Relaxed structures from a DFT study of Al on Si's site in a stack of amorphous SiO2 between Mo(110) electrodes with 1.8 more O per nm²

They can include metastable forms and reference structures, such as a clean host or a free molecule. Learned potentials proposed many of the starting structures, and made any amorphous part.

A periodic cell (Mo80O88Si42), relaxed in r2SCAN:
210
Lattice="10.3305 0 0 -0.961 10.8722 0 0.6395 -0.0669 28.3016" pbc="T T T"
Mo 8.029 3.14 0.035
Mo 5.349 3.815 0.038
Mo 2.807 4.337 0.032
Mo 5.145 6.483 0.011
Mo 2.479 7.239 0.042
Mo 7.408 8.595 0.021
Mo -0.428 10.729 0.035
Mo 8.19 0.509 0.112
Mo 2.982 1.759 0.085
Mo 7.764 5.911 0.094
Mo -0.086 7.81 0.053
Mo 2.128 9.901 0.133
Mo 4.415 0.036 2.155
Mo 9.402 1.425 2.203
Mo 6.761 2.14 2.217
Mo 4.173 2.771 2.226
Mo 1.48 3.467 2.206
Mo 9.174 4.146 2.218
Mo 6.544 4.832 2.203
Mo 3.904 5.506 2.17
Mo 1.246 6.175 2.229
Mo 8.941 6.853 2.185
Mo 6.265 7.559 2.167
Mo 3.662 8.21 2.208
Mo 1.013 8.915 2.214
Mo 8.714 9.567 2.164
Mo 6.048 10.291 2.174
Mo 1.707 0.768 2.254
Mo 8.22 0.417 4.425
Mo 5.586 1.087 4.434
Mo 2.932 1.752 4.437
Mo 7.992 3.125 4.434
Mo 2.698 4.477 4.433
Mo 7.736 5.848 4.428
Mo 5.085 6.524 4.425
Mo 2.462 7.199 4.429
Mo -0.191 7.887 4.433
Mo 7.494 8.57 4.41
Mo 4.857 9.239 4.417
Mo 2.216 9.922 4.441
Mo -0.44 10.621 4.443
Mo 0.278 2.471 4.465
Mo 5.335 3.808 4.452
Mo 0.05 5.18 4.46
Mo 4.397 0.064 6.614
Mo 6.528 4.801 6.648
Mo 6.303 7.557 6.609
Mo 1.032 8.91 6.631
Mo 1.706 0.772 6.692
Mo 9.409 1.441 6.719
Mo 6.763 2.107 6.695
Mo 4.112 2.788 6.694
Mo 1.48 3.466 6.676
Mo 9.16 4.162 6.698
Mo 3.866 5.517 6.668
Mo 1.245 6.176 6.705
Mo 8.918 6.892 6.662
Mo 3.659 8.203 6.668
Mo 8.706 9.6 6.69
Mo 6.069 10.244 6.654
Mo 5.166 6.5 8.742
Mo 8.264 0.497 8.849
Mo 5.61 1.037 8.763
Mo 2.989 1.67 8.776
Mo -0.006 5.128 8.812
Mo 7.723 5.954 8.775
Mo -0.223 7.925 8.841
Mo 4.862 9.303 8.759
Mo 2.21 9.939 8.754
Mo 0.202 2.584 8.927
Mo 7.869 3.118 8.905
Mo 5.253 3.954 8.94
Mo 2.512 7.306 8.932
Mo 7.382 8.61 8.949
Mo -0.384 10.437 8.894
Mo 2.623 4.388 8.952
O 1.876 2.754 10.034
O 9.366 6.324 10.306
O 9.837 0.721 10.381
O 4.137 6.984 10.523
O 6.462 3.228 10.585
Si 1.214 8.775 10.813
Si 4.287 5.374 10.913
O 7.099 8.502 10.877
O 2.71 5.038 11.344
Si 9.812 6.565 11.887
O 0.682 7.657 11.902
O 1.768 9.911 11.86
Si 9.803 0.631 12.025
Si 6.54 3.962 12.043
O 5.305 5.011 12.177
O 8.126 4.455 12.266
O 0.251 5.206 12.414
Si 7.634 8.617 12.384
O 8.424 10.034 12.522
O 0.923 0.901 12.618
O 8.883 1.831 12.584
Si 1.799 4.757 12.654
O 8.585 7.304 12.683
O 4.064 9.95 13.023
O 1.988 3.211 13.068
O 6.719 2.957 13.348
Si 8.367 3.17 13.321
Si 2.472 10.158 13.28
O 6.427 8.715 13.467
Si 1.788 1.728 13.676
O 3.118 0.807 13.822
O 2.4 5.633 13.856
Si 5.144 9.433 14.12
O 2.001 9.086 14.425
O 9.252 3.499 14.634
O 5.497 10.774 14.963
O 1.028 1.953 15.105
O 4.405 8.357 15.082
Si 2.398 5.376 15.449
O 5.345 2.392 15.498
Si 2.871 8.371 15.608
Si 0.127 3.174 15.717
O 3.768 4.586 15.809
O 1.086 4.491 15.89
Si 6.257 1.123 15.974
O 2.366 6.887 16.043
O 7.746 1.622 16.335
Si 4.911 3.645 16.435
O 6.283 4.45 16.849
O 2.785 9.31 16.922
O 9.839 2.72 17.166
O 5.247 6.795 17.339
O 5.579 0.665 17.376
Si 8.71 1.613 17.624
O 0.35 9.885 17.675
O 9.35 0.149 17.835
O 4.288 3.006 17.79
Si 6.413 5.718 17.849
O 7.966 6.177 18.054
Si 1.902 10.015 18.057
O 3.182 0.707 18.317
Si 4.567 1.516 18.333
Si 9.391 10.054 18.628
Si 4.476 6.67 18.799
O 8.751 8.579 18.807
O 2.917 6.207 18.902
O 7.861 1.853 19.009
O 0.204 6.601 19.091
Si 8.939 7 19.102
O 5.599 5.545 19.295
O 2.171 9.281 19.45
O 4.699 8.09 19.498
O 5.295 1.617 19.771
Si 1.605 6.277 19.896
Si 6.823 1.167 20.079
O 5.87 10.409 20.083
O 9.811 10.715 20.06
O 8.363 6.719 20.58
O 1.41 4.877 20.687
Si 5.195 9.062 20.674
Si 2.309 8.938 21.009
O 1.981 7.352 21.057
O 6.347 8.307 21.513
O 3.814 9.326 21.52
O 7.19 1.659 21.564
Si -0.205 10.53 21.648
Si 7.371 7.074 21.787
O 1.167 9.697 21.85
Si 1.28 4.346 22.205
O 6.528 5.78 22.197
O 8.799 9.799 22.234
O 10.283 3.409 22.341
O 0.997 1.021 22.479
O 2.537 3.368 22.613
Si 7.442 1.569 23.139
O 8.237 7.463 23.099
O 4.907 4.203 23.241
Si 10.374 2.066 23.265
O 1.25 5.576 23.268
O 8.991 1.246 23.444
Si 5.785 5.5 23.588
Si 8.388 8.992 23.573
O 7.253 3.027 23.772
Si 3.581 3.533 23.836
O 6.48 0.509 23.895
O 4.852 6.72 24.055
O 7.052 9.389 24.396
O 9.678 9.14 24.548
O 4.009 2.251 24.732
O 0.517 2.566 24.74
O 4.352 9.132 24.707
O 6.832 5.268 24.828
Si 1.781 5.656 24.819
O 2.969 4.565 24.916
Si 5.659 10.097 24.88
O 2.458 7.146 25.041
Si 4.043 7.595 25.14
Si 7.259 3.756 25.193
O 0.49 5.095 25.698
O 8.676 3.583 25.968
O 6.088 3.104 26.131
Si 10.394 3.473 26.056
Si 9.793 9.053 26.127
Si 4.523 2.393 26.304
O 5.719 10.479 26.461
O 4.614 7.443 26.691
O 9.304 7.628 26.787
O 0.936 9.332 26.768
O 8.839 10.136 26.925
O 2.486 5.597 27.212
Mo 5.521 9.131 28.134
Mo 6.178 0.901 28.219
Mo 0.91 2.427 28.298
Mo 0.785 5.121 28.264
